Relaxed structures from a DFT study of AlH2(acac) adsorbed on Al-terminated θ-CuAl2(001)

They can include metastable forms and reference structures, such as a clean host or a free molecule. Learned potentials proposed many of the starting structures, and made any amorphous part.

A slab (Al65C5Cu24H9O2), relaxed in rev-vdW-DF2 with the first 48 atoms held:
105
Lattice="12.0884 0 0 0 12.0884 0 0 0 25" pbc="T T F"
Al 3.979 0.957 6
Al 10.023 0.957 6
Al 0.957 2.065 6
Al 7.001 2.065 6
Al 5.088 3.979 6
Al 11.132 3.979 6
Al 2.065 5.088 6
Al 8.11 5.088 6
Al 3.979 7.001 6
Al 10.023 7.001 6
Al 0.957 8.11 6
Al 7.001 8.11 6
Al 5.088 10.023 6
Al 11.132 10.023 6
Al 2.065 11.132 6
Al 8.11 11.132 6
Cu 0 0 7.218
Cu 6.044 0 7.218
Cu 3.022 3.022 7.218
Cu 9.066 3.022 7.218
Cu 0 6.044 7.218
Cu 6.044 6.044 7.218
Cu 3.022 9.066 7.218
Cu 9.066 9.066 7.218
Al 2.065 0.957 8.435
Al 8.11 0.957 8.435
Al 5.088 2.065 8.435
Al 11.132 2.065 8.435
Al 0.957 3.979 8.435
Al 7.001 3.979 8.435
Al 3.979 5.088 8.435
Al 10.023 5.088 8.435
Al 2.065 7.001 8.435
Al 8.11 7.001 8.435
Al 5.088 8.11 8.435
Al 11.132 8.11 8.435
Al 0.957 10.023 8.435
Al 7.001 10.023 8.435
Al 3.979 11.132 8.435
Al 10.023 11.132 8.435
Cu 0 0 9.653
Cu 6.044 0 9.653
Cu 3.022 3.022 9.653
Cu 9.066 3.022 9.653
Cu 0 6.044 9.653
Cu 6.044 6.044 9.653
Cu 3.022 9.066 9.653
Cu 9.066 9.066 9.653
Al 0.923 2.099 10.736
Al 9.989 0.955 10.809
Al 6.996 2.091 10.778
Al 11.137 3.981 10.787
Al 8.121 5.082 10.826
Al 3.961 6.988 10.782
Al 10.018 6.977 10.807
Al 0.968 8.109 10.829
Al 6.97 8.111 10.825
Al 5.079 10.015 10.815
Al 11.125 9.99 10.805
Al 8.117 11.138 10.808
Al 3.981 0.979 10.893
Al 5.075 3.958 10.875
Al 2.085 5.073 10.878
Al 2.085 11.185 10.866
Cu 9.093 3.043 12.113
Cu 0.057 6.042 12.132
Cu 6.075 6.023 12.13
Cu 9.038 9.053 12.113
Cu 6.082 12.061 12.081
Cu 11.989 12.056 12.085
Cu 3.028 3.006 12.215
Cu 3.008 9.145 12.162
Al 11.19 2.19 13.029
Al 0.8 9.918 13.037
Al 8.101 1 13.135
Al 6.979 3.896 13.079
Al 10.066 5.103 13.122
Al 2.229 6.944 13.057
Al 8.184 6.938 13.087
Al 5.043 8.075 13.139
Al 11.072 8.055 13.149
Al 6.917 9.928 13.07
Al 3.999 11.241 13.093
Al 9.899 11.167 13.097
Al 1.645 1.12 13.204
Al 5.256 1.956 13.208
Al 0.981 4.075 13.312
Al 4.116 5.114 13.263
O 4.296 1.617 14.77
Al 3.099 3.09 14.822
H 1.715 4.33 14.826
C 3.726 0.242 14.895
H 4.16 4.397 14.998
C 2.235 0.345 15.196
H 1.744 11.45 15.216
H 5.557 11.582 15.798
C 4.483 11.652 16.033
C 1.686 1.27 16.111
H 4.101 10.631 16.19
O 2.219 2.45 16.291
H 12.028 0.067 16.527
H 11.804 1.843 16.71
C 0.413 1.003 16.847
H 4.367 0.133 16.972
H 0.636 0.939 17.925

A slab (Al65C5Cu24H9O2), relaxed in rev-vdW-DF2 with the first 48 atoms held:
105
Lattice="12.0884 0 0 0 12.0884 0 0 0 25" pbc="T T F"
Al 3.979 0.957 6
Al 10.023 0.957 6
Al 0.957 2.065 6
Al 7.001 2.065 6
Al 5.088 3.979 6
Al 11.132 3.979 6
Al 2.065 5.088 6
Al 8.11 5.088 6
Al 3.979 7.001 6
Al 10.023 7.001 6
Al 0.957 8.11 6
Al 7.001 8.11 6
Al 5.088 10.023 6
Al 11.132 10.023 6
Al 2.065 11.132 6
Al 8.11 11.132 6
Cu 0 0 7.218
Cu 6.044 0 7.218
Cu 3.022 3.022 7.218
Cu 9.066 3.022 7.218
Cu 0 6.044 7.218
Cu 6.044 6.044 7.218
Cu 3.022 9.066 7.218
Cu 9.066 9.066 7.218
Al 2.065 0.957 8.435
Al 8.11 0.957 8.435
Al 5.088 2.065 8.435
Al 11.132 2.065 8.435
Al 0.957 3.979 8.435
Al 7.001 3.979 8.435
Al 3.979 5.088 8.435
Al 10.023 5.088 8.435
Al 2.065 7.001 8.435
Al 8.11 7.001 8.435
Al 5.088 8.11 8.435
Al 11.132 8.11 8.435
Al 0.957 10.023 8.435
Al 7.001 10.023 8.435
Al 3.979 11.132 8.435
Al 10.023 11.132 8.435
Cu 0 0 9.653
Cu 6.044 0 9.653
Cu 3.022 3.022 9.653
Cu 9.066 3.022 9.653
Cu 0 6.044 9.653
Cu 6.044 6.044 9.653
Cu 3.022 9.066 9.653
Cu 9.066 9.066 9.653
Al 11.16 9.994 10.745
Al 3.967 0.941 10.789
Al 0.915 2.08 10.804
Al 6.989 2.079 10.756
Al 5.081 3.982 10.801
Al 11.112 3.961 10.815
Al 8.137 5.103 10.809
Al 3.966 6.99 10.827
Al 10.011 6.998 10.82
Al 0.961 8.094 10.821
Al 6.999 8.142 10.816
Al 5.104 10.021 10.81
Al 2.095 11.144 10.794
Al 10.027 0.948 10.914
Al 2.053 5.095 10.852
Al 8.144 11.175 10.874
Cu 6.06 0.017 12.138
Cu 2.961 3.059 12.11
Cu 12.081 6.026 12.135
Cu 6.041 6.087 12.111
Cu 3.038 9.057 12.115
Cu 0.035 12.082 12.089
Cu 9.057 2.963 12.184
Cu 9.07 9.126 12.151
Al 6.907 4.027 13.041
Al 2.136 0.925 13.059
Al 4.979 2.134 13.068
Al 0.747 3.813 13.063
Al 3.956 5.129 13.117
Al 9.998 5.093 13.125
Al 2.096 6.968 13.122
Al 8.149 6.984 13.101
Al 11.161 8.118 13.1
Al 5.181 8.219 13.073
Al 0.959 9.964 13.053
Al 3.975 11.128 13.122
Al 7.015 10.068 13.21
Al 10.299 10.954 13.216
Al 7.585 1.418 13.396
Al 11.059 1.889 13.392
H 7.481 10.386 14.94
O 9.936 11.692 14.897
C 10.679 0.905 15.218
O 7.715 1.06 15.257
H 0.476 11.928 15.383
Al 8.357 11.501 15.777
C 11.925 0.503 15.986
C 9.838 1.841 16.003
C 8.501 1.99 16.006
H 7.037 3.548 16.101
H 0.428 1.396 16.241
H 10.405 2.546 16.616
C 7.692 2.969 16.776
H 11.667 12.066 16.923
H 8.341 3.666 17.321
H 8.356 11.257 17.336
H 7.035 2.452 17.495

A slab (Al65C5Cu24H9O2), relaxed in rev-vdW-DF2 with the first 48 atoms held:
105
Lattice="12.0884 0 0 0 12.0884 0 0 0 25" pbc="T T F"
Al 3.979 0.957 6
Al 10.023 0.957 6
Al 0.957 2.065 6
Al 7.001 2.065 6
Al 5.088 3.979 6
Al 11.132 3.979 6
Al 2.065 5.088 6
Al 8.11 5.088 6
Al 3.979 7.001 6
Al 10.023 7.001 6
Al 0.957 8.11 6
Al 7.001 8.11 6
Al 5.088 10.023 6
Al 11.132 10.023 6
Al 2.065 11.132 6
Al 8.11 11.132 6
Cu 0 0 7.218
Cu 6.044 0 7.218
Cu 3.022 3.022 7.218
Cu 9.066 3.022 7.218
Cu 0 6.044 7.218
Cu 6.044 6.044 7.218
Cu 3.022 9.066 7.218
Cu 9.066 9.066 7.218
Al 2.065 0.957 8.435
Al 8.11 0.957 8.435
Al 5.088 2.065 8.435
Al 11.132 2.065 8.435
Al 0.957 3.979 8.435
Al 7.001 3.979 8.435
Al 3.979 5.088 8.435
Al 10.023 5.088 8.435
Al 2.065 7.001 8.435
Al 8.11 7.001 8.435
Al 5.088 8.11 8.435
Al 11.132 8.11 8.435
Al 0.957 10.023 8.435
Al 7.001 10.023 8.435
Al 3.979 11.132 8.435
Al 10.023 11.132 8.435
Cu 0 0 9.653
Cu 6.044 0 9.653
Cu 3.022 3.022 9.653
Cu 9.066 3.022 9.653
Cu 0 6.044 9.653
Cu 6.044 6.044 9.653
Cu 3.022 9.066 9.653
Cu 9.066 9.066 9.653
Al 3.968 0.954 10.814
Al 0.934 2.042 10.811
Al 6.992 2.065 10.777
Al 11.147 3.939 10.79
Al 5.082 3.962 10.808
Al 8.136 5.115 10.782
Al 3.965 6.982 10.816
Al 10.022 6.986 10.8
Al 0.964 8.104 10.805
Al 7.005 8.131 10.826
Al 5.112 10.034 10.846
Al 11.144 10.005 10.756
Al 2.078 11.168 10.786
Al 8.142 11.163 10.848
Al 9.99 0.953 10.892
Al 2.077 5.071 10.857
Cu 9.053 3.044 12.085
Cu 0.047 5.976 12.119
Cu 6.04 6.059 12.106
Cu 3.066 9.069 12.112
Cu 11.997 12.073 12.135
Cu 6.078 0.005 12.167
Cu 2.98 3.001 12.153
Cu 9.103 9.07 12.151
Al 6.939 4.002 13.033
Al 5.078 2.11 13.096
Al 0.758 3.755 13.061
Al 3.964 5.1 13.119
Al 10.04 5.09 13.104
Al 8.155 6.934 13.089
Al 2.131 6.971 13.107
Al 11.241 8.014 13.065
Al 5.153 8.153 13.105
Al 1.028 9.968 13.051
Al 7.007 9.989 13.113
Al 3.852 11.255 13.066
Al 1.918 0.977 13.226
Al 7.815 1.321 13.321
Al 10.902 1.981 13.359
Al 10.508 10.6 13.415
O 10.204 1.417 15.021
C 8.726 1.239 15.204
O 10.409 10.878 15.271
H 0.681 0.473 15.395
H 8.48 3.358 15.618
H 8.832 8.741 15.75
C 9.093 10.869 15.81
C 8.377 12.01 15.792
Al 11.283 0.289 16.001
C 8.264 2.389 16.094
H 7.18 2.332 16.275
H 7.385 11.972 16.252
C 8.729 9.581 16.459
H 7.696 9.604 16.829
H 8.786 2.356 17.067
H 9.409 9.379 17.305
H 11.035 0.295 17.567

A slab (Al65C5Cu24H9O2), relaxed in rev-vdW-DF2 with the first 48 atoms held:
105
Lattice="12.0884 0 0 0 12.0884 0 0 0 25" pbc="T T F"
Al 3.979 0.957 6
Al 10.023 0.957 6
Al 0.957 2.065 6
Al 7.001 2.065 6
Al 5.088 3.979 6
Al 11.132 3.979 6
Al 2.065 5.088 6
Al 8.11 5.088 6
Al 3.979 7.001 6
Al 10.023 7.001 6
Al 0.957 8.11 6
Al 7.001 8.11 6
Al 5.088 10.023 6
Al 11.132 10.023 6
Al 2.065 11.132 6
Al 8.11 11.132 6
Cu 0 0 7.218
Cu 6.044 0 7.218
Cu 3.022 3.022 7.218
Cu 9.066 3.022 7.218
Cu 0 6.044 7.218
Cu 6.044 6.044 7.218
Cu 3.022 9.066 7.218
Cu 9.066 9.066 7.218
Al 2.065 0.957 8.435
Al 8.11 0.957 8.435
Al 5.088 2.065 8.435
Al 11.132 2.065 8.435
Al 0.957 3.979 8.435
Al 7.001 3.979 8.435
Al 3.979 5.088 8.435
Al 10.023 5.088 8.435
Al 2.065 7.001 8.435
Al 8.11 7.001 8.435
Al 5.088 8.11 8.435
Al 11.132 8.11 8.435
Al 0.957 10.023 8.435
Al 7.001 10.023 8.435
Al 3.979 11.132 8.435
Al 10.023 11.132 8.435
Cu 0 0 9.653
Cu 6.044 0 9.653
Cu 3.022 3.022 9.653
Cu 9.066 3.022 9.653
Cu 0 6.044 9.653
Cu 6.044 6.044 9.653
Cu 3.022 9.066 9.653
Cu 9.066 9.066 9.653
Al 9.995 0.967 10.809
Al 0.949 2.099 10.812
Al 6.982 2.097 10.763
Al 11.15 3.989 10.768
Al 2.084 5.076 10.839
Al 8.124 5.097 10.816
Al 3.974 6.986 10.798
Al 10.042 6.996 10.841
Al 6.979 8.118 10.822
Al 11.156 10.012 10.811
Al 2.086 11.136 10.764
Al 8.123 11.145 10.795
Al 3.973 0.928 10.923
Al 5.072 3.961 10.857
Al 0.994 8.132 10.856
Al 5.067 10.037 10.857
Cu 11.98 0.022 12.086
Cu 9.082 3.051 12.095
Cu 6.06 6.016 12.143
Cu 0.056 6.1 12.145
Cu 9.092 9.045 12.123
Cu 6.066 12.052 12.082
Cu 3.03 2.971 12.169
Cu 3.059 9.098 12.176
Al 11.219 2.249 13.006
Al 1.906 0.817 13.057
Al 8.106 0.997 13.091
Al 6.975 3.89 13.06
Al 10.087 5.084 13.13
Al 2.271 6.87 13.054
Al 8.197 6.922 13.088
Al 5.12 8.104 13.129
Al 11.277 8.27 13.085
Al 6.987 9.948 13.058
Al 9.912 11.18 13.089
Al 5.273 1.929 13.246
Al 1.046 10.159 13.174
Al 0.988 4.122 13.295
Al 4.138 4.992 13.321
Al 4.052 11.171 13.322
Al 3.037 2.818 14.659
O 1.813 1.422 14.879
O 4.439 1.574 14.907
H 1.713 3.96 14.938
H 4.061 4.2 14.972
C 4.308 0.111 15.233
H 6.473 11.969 15.335
C 1.921 0.456 15.891
C 5.583 11.814 15.964
H 11.93 12.049 15.961
C 3.108 11.934 16.053
H 5.552 10.749 16.244
C 0.658 0.242 16.648
H 3.191 11.153 16.814
H 5.703 0.33 16.881
H 0.343 1.169 17.156
H 0.78 11.538 17.398

A slab (Al65C5Cu24H9O2), relaxed in rev-vdW-DF2 with the first 48 atoms held:
105
Lattice="12.0884 0 0 0 12.0884 0 0 0 25" pbc="T T F"
Al 3.979 0.957 6
Al 10.023 0.957 6
Al 0.957 2.065 6
Al 7.001 2.065 6
Al 5.088 3.979 6
Al 11.132 3.979 6
Al 2.065 5.088 6
Al 8.11 5.088 6
Al 3.979 7.001 6
Al 10.023 7.001 6
Al 0.957 8.11 6
Al 7.001 8.11 6
Al 5.088 10.023 6
Al 11.132 10.023 6
Al 2.065 11.132 6
Al 8.11 11.132 6
Cu 0 0 7.218
Cu 6.044 0 7.218
Cu 3.022 3.022 7.218
Cu 9.066 3.022 7.218
Cu 0 6.044 7.218
Cu 6.044 6.044 7.218
Cu 3.022 9.066 7.218
Cu 9.066 9.066 7.218
Al 2.065 0.957 8.435
Al 8.11 0.957 8.435
Al 5.088 2.065 8.435
Al 11.132 2.065 8.435
Al 0.957 3.979 8.435
Al 7.001 3.979 8.435
Al 3.979 5.088 8.435
Al 10.023 5.088 8.435
Al 2.065 7.001 8.435
Al 8.11 7.001 8.435
Al 5.088 8.11 8.435
Al 11.132 8.11 8.435
Al 0.957 10.023 8.435
Al 7.001 10.023 8.435
Al 3.979 11.132 8.435
Al 10.023 11.132 8.435
Cu 0 0 9.653
Cu 6.044 0 9.653
Cu 3.022 3.022 9.653
Cu 9.066 3.022 9.653
Cu 0 6.044 9.653
Cu 6.044 6.044 9.653
Cu 3.022 9.066 9.653
Cu 9.066 9.066 9.653
Al 2.089 11.155 10.745
Al 3.971 0.961 10.813
Al 0.916 2.09 10.783
Al 7.016 2.057 10.845
Al 5.111 3.952 10.799
Al 11.13 3.983 10.809
Al 8.143 5.085 10.824
Al 3.974 6.976 10.813
Al 10.035 6.99 10.825
Al 6.993 8.117 10.806
Al 5.115 10.008 10.805
Al 8.131 11.153 10.794
Al 10.034 0.947 10.855
Al 2.053 5.086 10.856
Al 0.947 8.136 10.871
Al 11.15 10.002 10.854
Cu 6.042 0.017 12.124
Cu 2.993 3.025 12.123
Cu 6.07 6.036 12.107
Cu 9.049 9.041 12.079
Cu 3.055 9.056 12.119
Cu 12.069 12.057 12.111
Cu 9.096 2.984 12.163
Cu 0.013 6.085 12.189
Al 3.973 11.209 13.046
Al 8.178 0.842 13.089
Al 2.04 0.988 13.087
Al 5.107 2.122 13.101
Al 0.775 3.818 13.059
Al 6.989 3.952 13.107
Al 4.04 5.045 13.137
Al 10.016 5.089 13.135
Al 2.209 6.898 13.072
Al 8.159 6.951 13.086
Al 5.164 8.134 13.098
Al 11.147 8.21 13.11
Al 6.998 10.022 13.111
Al 9.977 11.032 13.148
Al 11.047 1.89 13.345
Al 1.347 10.364 13.268
O 10.57 10.533 14.841
C 11.368 9.269 14.948
H 10.888 1.301 15.068
H 1.395 8.754 15.243
C 0.729 9.629 15.23
H 9.703 8.225 15.881
Al 10.775 11.958 15.962
C 10.761 8.451 16.085
C 1.146 10.655 16.104
H 11.3 7.497 16.193
H 3.186 9.934 16.179
O 0.383 11.647 16.478
H 2.98 11.692 16.49
C 2.543 10.694 16.64
H 9.744 0.009 17.149
H 10.824 8.989 17.05
H 2.502 10.516 17.728
